Relaxed structures from a DFT study of HI adsorbed on Al/Ni-terminated NiAl(110) precovered with 10.7 O per nm²

They can include metastable forms and reference structures, such as a clean host or a free molecule. Learned potentials proposed many of the starting structures, and made any amorphous part.

A slab (Al32HINi32O10), relaxed in rev-vdW-DF2 with the first 32 atoms held:
76
Lattice="9.9787 0 0 -3.3262 9.408 0 0 0 25" pbc="T T F"
Ni 0 0 6
Al 2.495 0 6
Ni 4.989 0 6
Al 7.484 0 6
Al -0.832 2.352 6
Ni 1.663 2.352 6
Al 4.158 2.352 6
Ni 6.652 2.352 6
Ni -1.663 4.704 6
Al 0.832 4.704 6
Ni 3.326 4.704 6
Al 5.821 4.704 6
Al -2.495 7.056 6
Ni 0 7.056 6
Al 2.495 7.056 6
Ni 4.989 7.056 6
Al 0.832 1.176 8.037
Ni 3.326 1.176 8.037
Al 5.821 1.176 8.037
Ni 8.316 1.176 8.037
Ni 0 3.528 8.037
Al 2.495 3.528 8.037
Ni 4.989 3.528 8.037
Al 7.484 3.528 8.037
Al -0.832 5.88 8.037
Ni 1.663 5.88 8.037
Al 4.158 5.88 8.037
Ni 6.653 5.88 8.037
Ni -1.663 8.232 8.037
Al 0.832 8.232 8.037
Ni 3.326 8.232 8.037
Al 5.821 8.232 8.037
Al -0.83 2.357 10.024
Al 0.834 4.706 9.965
Al 5.822 4.703 10.023
Al 2.493 7.052 10.019
Al -0.831 9.407 10.024
Al 4.156 9.405 9.963
Ni 4.953 0.01 10.112
Ni 1.688 2.321 10.11
Al 4.16 2.349 10.065
Ni 6.63 2.381 10.11
Ni 3.364 4.688 10.108
Ni 8.28 4.72 10.107
Ni 5.012 7.023 10.107
Al -2.496 7.059 10.066
Ni -0.026 7.086 10.109
Ni -3.288 9.401 10.114
Ni 8.248 1.086 11.804
Ni 0.067 3.629 11.816
Ni 1.603 5.796 11.817
Ni 3.38 8.31 11.806
Ni 3.312 1.13 11.905
Ni 5.022 3.56 11.905
Ni 6.621 5.846 11.906
Ni -1.646 8.275 11.91
Al 5.862 1.145 12.442
Al 2.472 3.547 12.414
Al -0.808 5.865 12.415
Al 5.788 8.251 12.395
Al 0.566 1.364 13
Al 7.758 3.341 13.059
Al 3.885 6.067 13.064
Al 1.097 8.037 13.054
O 4.54 0.34 13.308
O 2.146 2.029 13.274
O 6.179 2.667 13.297
O 3.787 4.352 13.291
O 7.857 5.055 13.291
O 5.46 6.752 13.294
O -0.488 7.376 13.29
O -2.895 9.066 13.305
O -0.802 2.381 13.47
O 2.467 7.019 13.497
H 5.661 8.803 15.447
I 7.525 0.02 15.821

A slab (Al32HINi32O10), relaxed in rev-vdW-DF2 with the first 32 atoms held:
76
Lattice="9.9787 0 0 -3.3262 9.408 0 0 0 25" pbc="T T F"
Ni 0 0 6
Al 2.495 0 6
Ni 4.989 0 6
Al 7.484 0 6
Al -0.832 2.352 6
Ni 1.663 2.352 6
Al 4.158 2.352 6
Ni 6.652 2.352 6
Ni -1.663 4.704 6
Al 0.832 4.704 6
Ni 3.326 4.704 6
Al 5.821 4.704 6
Al -2.495 7.056 6
Ni 0 7.056 6
Al 2.495 7.056 6
Ni 4.989 7.056 6
Al 0.832 1.176 8.037
Ni 3.326 1.176 8.037
Al 5.821 1.176 8.037
Ni 8.316 1.176 8.037
Ni 0 3.528 8.037
Al 2.495 3.528 8.037
Ni 4.989 3.528 8.037
Al 7.484 3.528 8.037
Al -0.832 5.88 8.037
Ni 1.663 5.88 8.037
Al 4.158 5.88 8.037
Ni 6.653 5.88 8.037
Ni -1.663 8.232 8.037
Al 0.832 8.232 8.037
Ni 3.326 8.232 8.037
Al 5.821 8.232 8.037
Al 2.496 0 10.023
Al 7.486 0.002 9.977
Al -0.831 2.353 10.021
Al 0.83 4.701 9.977
Al 5.82 4.703 10.02
Al 2.493 7.056 10.024
Ni 4.956 0.015 10.102
Ni 1.69 2.324 10.104
Al 4.158 2.352 10.066
Ni 6.627 2.379 10.104
Ni 3.361 4.689 10.103
Ni 8.281 4.72 10.098
Ni 5.011 7.026 10.114
Al -2.496 7.058 10.061
Ni -0.026 7.082 10.102
Ni -3.29 9.396 10.099
Ni 8.265 1.108 11.818
Ni 0.054 3.595 11.82
Ni 1.608 5.799 11.818
Ni 3.383 8.31 11.817
Ni 3.301 1.138 11.906
Ni 5.021 3.564 11.903
Ni 6.625 5.844 11.897
Ni -1.639 8.268 11.901
Al 5.854 1.155 12.414
Al 2.466 3.549 12.415
Al -0.795 5.856 12.401
Al 5.787 8.252 12.395
Al 0.559 1.37 13.126
Al 7.762 3.328 13.13
Al 3.893 6.085 13.074
Al 1.106 8.035 13.117
O 4.539 0.344 13.289
O 2.145 2.041 13.295
O 6.175 2.661 13.297
O 3.785 4.368 13.276
O 7.862 5.049 13.27
O 5.482 6.751 13.317
O -0.48 7.364 13.284
O -2.881 9.059 13.283
O 2.501 7.057 13.544
O -0.826 2.354 13.575
H 6.574 6.644 15.082
I 7.216 6.629 16.59

A slab (Al32HINi32O10), relaxed in rev-vdW-DF2 with the first 32 atoms held:
76
Lattice="9.9787 0 0 -3.3262 9.408 0 0 0 25" pbc="T T F"
Ni 0 0 6
Al 2.495 0 6
Ni 4.989 0 6
Al 7.484 0 6
Al -0.832 2.352 6
Ni 1.663 2.352 6
Al 4.158 2.352 6
Ni 6.652 2.352 6
Ni -1.663 4.704 6
Al 0.832 4.704 6
Ni 3.326 4.704 6
Al 5.821 4.704 6
Al -2.495 7.056 6
Ni 0 7.056 6
Al 2.495 7.056 6
Ni 4.989 7.056 6
Al 0.832 1.176 8.037
Ni 3.326 1.176 8.037
Al 5.821 1.176 8.037
Ni 8.316 1.176 8.037
Ni 0 3.528 8.037
Al 2.495 3.528 8.037
Ni 4.989 3.528 8.037
Al 7.484 3.528 8.037
Al -0.832 5.88 8.037
Ni 1.663 5.88 8.037
Al 4.158 5.88 8.037
Ni 6.653 5.88 8.037
Ni -1.663 8.232 8.037
Al 0.832 8.232 8.037
Ni 3.326 8.232 8.037
Al 5.821 8.232 8.037
Al 0.794 4.652 9.932
Al 7.528 0.064 9.964
Al 9.132 2.332 10.013
Al 4.131 2.373 10.045
Al 5.793 4.723 10.042
Al -2.468 7.039 10.043
Al -0.805 9.389 10.04
Ni 4.973 0.019 10.118
Ni 1.679 2.294 10.114
Ni 6.599 2.392 10.092
Ni 3.335 4.73 10.133
Ni 8.255 4.701 10.113
Ni 5.012 7.047 10.12
Ni 0.022 7.073 10.13
Al 2.501 7.065 10.086
Ni -3.273 9.373 10.095
Ni -0.034 3.482 11.828
Ni 1.489 5.635 11.798
Ni 3.524 8.516 11.843
Ni 3.317 1.181 11.911
Ni 8.341 1.214 11.95
Ni 4.864 3.623 11.911
Ni 6.654 5.879 11.911
Ni -1.526 8.141 11.907
Al 0.832 1.205 12.372
Al 5.823 1.214 12.353
Al 7.51 3.547 12.366
Al 5.852 8.257 12.361
Al 3.947 6.038 12.709
Al 1.05 8.084 12.71
O 2.522 7.093 13.005
O 4.569 0.337 13.236
O 6.144 2.743 13.175
Al 2.205 3.661 13.206
Al -0.607 5.652 13.21
O 5.445 6.779 13.242
O -2.767 9.043 13.169
O 2.109 1.946 13.36
O 3.732 4.445 13.422
O 7.782 4.998 13.354
O -0.377 7.351 13.428
O 0.727 4.555 13.604
I 8.199 1.242 15.021
H 9.533 0.305 15.217

A slab (Al32HINi32O10), relaxed in rev-vdW-DF2 with the first 32 atoms held:
76
Lattice="9.9787 0 0 -3.3262 9.408 0 0 0 25" pbc="T T F"
Ni 0 0 6
Al 2.495 0 6
Ni 4.989 0 6
Al 7.484 0 6
Al -0.832 2.352 6
Ni 1.663 2.352 6
Al 4.158 2.352 6
Ni 6.652 2.352 6
Ni -1.663 4.704 6
Al 0.832 4.704 6
Ni 3.326 4.704 6
Al 5.821 4.704 6
Al -2.495 7.056 6
Ni 0 7.056 6
Al 2.495 7.056 6
Ni 4.989 7.056 6
Al 0.832 1.176 8.037
Ni 3.326 1.176 8.037
Al 5.821 1.176 8.037
Ni 8.316 1.176 8.037
Ni 0 3.528 8.037
Al 2.495 3.528 8.037
Ni 4.989 3.528 8.037
Al 7.484 3.528 8.037
Al -0.832 5.88 8.037
Ni 1.663 5.88 8.037
Al 4.158 5.88 8.037
Ni 6.653 5.88 8.037
Ni -1.663 8.232 8.037
Al 0.832 8.232 8.037
Ni 3.326 8.232 8.037
Al 5.821 8.232 8.037
Al 7.506 0.039 9.948
Al 2.486 0.012 10.003
Al 9.143 2.341 9.986
Al 0.794 4.67 9.95
Al 5.814 4.709 10.029
Ni 4.958 0.01 10.111
Ni 1.691 2.337 10.061
Al 4.153 2.357 10.077
Ni 6.617 2.384 10.115
Ni 3.35 4.713 10.123
Ni 8.263 4.699 10.101
Ni 5.008 7.03 10.121
Al -2.479 7.051 10.071
Al 2.508 7.061 10.075
Ni -3.303 9.379 10.066
Ni 0.008 7.132 10.238
Ni -0.008 3.499 11.845
Ni 1.462 5.65 11.824
Ni 3.516 8.503 11.849
Ni 3.216 1.157 11.899
Ni 8.308 1.169 11.857
Ni 5.015 3.571 11.918
Ni 6.639 5.849 11.918
Ni -1.667 8.332 11.899
Al -0.853 5.829 12.363
Al 5.826 1.188 12.457
Al 2.426 3.53 12.461
Al 5.83 8.313 12.475
Al 1.05 8.046 12.587
Al 3.913 6.07 12.781
O 2.489 7.094 13.105
O 4.471 0.29 13.189
Al 7.737 3.352 13.173
O 3.762 4.394 13.246
O 5.451 6.76 13.246
O 2.065 2.038 13.296
O -2.815 9.097 13.315
O -0.813 2.315 13.385
O 6.158 2.672 13.363
O 7.879 5.067 13.374
O -0.431 7.33 13.457
Al 0.61 1.33 13.977
H -0.804 7.555 14.335
I 0.498 1.327 16.481

A slab (Al32Ni32O10), relaxed in rev-vdW-DF2 with the first 32 atoms held:
74
Lattice="9.9787 0 0 -3.3262 9.408 0 0 0 25" pbc="T T F"
Ni 0 0 6
Al 2.495 0 6
Ni 4.989 0 6
Al 7.484 0 6
Al -0.832 2.352 6
Ni 1.663 2.352 6
Al 4.158 2.352 6
Ni 6.652 2.352 6
Ni -1.663 4.704 6
Al 0.832 4.704 6
Ni 3.326 4.704 6
Al 5.821 4.704 6
Al -2.495 7.056 6
Ni 0 7.056 6
Al 2.495 7.056 6
Ni 4.989 7.056 6
Al 0.832 1.176 8.037
Ni 3.326 1.176 8.037
Al 5.821 1.176 8.037
Ni 8.316 1.176 8.037
Ni 0 3.528 8.037
Al 2.495 3.528 8.037
Ni 4.989 3.528 8.037
Al 7.484 3.528 8.037
Al -0.832 5.88 8.037
Ni 1.663 5.88 8.037
Al 4.158 5.88 8.037
Ni 6.653 5.88 8.037
Ni -1.663 8.232 8.037
Al 0.832 8.232 8.037
Ni 3.326 8.232 8.037
Al 5.821 8.232 8.037
Al 7.518 0.048 9.929
Al 0.794 4.65 9.932
Al 9.146 2.349 9.982
Al 4.138 2.37 10.049
Al 5.797 4.722 10.048
Al -2.471 7.043 10.049
Al -0.807 9.391 10.048
Ni 4.974 0.011 10.125
Ni 1.684 2.296 10.117
Ni 6.599 2.39 10.095
Ni 3.338 4.729 10.13
Ni 8.255 4.705 10.117
Ni 5.005 7.045 10.126
Ni 0.02 7.076 10.13
Al 2.497 7.059 10.096
Ni -3.273 9.37 10.094
Ni 8.339 1.209 11.848
Ni -0.05 3.459 11.837
Ni 1.472 5.611 11.807
Ni 3.556 8.557 11.844
Ni 3.325 1.186 11.91
Ni 4.882 3.611 11.914
Ni 6.661 5.883 11.909
Ni -1.548 8.158 11.914
Al 0.795 1.22 12.448
Al 7.536 3.51 12.445
Al 5.9 1.201 12.501
Al 5.819 8.315 12.499
Al 3.959 6.043 12.658
Al 1.051 8.099 12.659
O 2.525 7.099 12.937
O 4.556 0.338 13.24
O 6.123 2.78 13.225
Al 2.216 3.673 13.227
Al -0.602 5.665 13.228
O 5.451 6.761 13.239
O -2.744 9.049 13.224
O 2.127 1.961 13.354
O 3.741 4.461 13.393
O 7.792 5.012 13.353
O -0.366 7.365 13.396
O 0.746 4.583 13.606
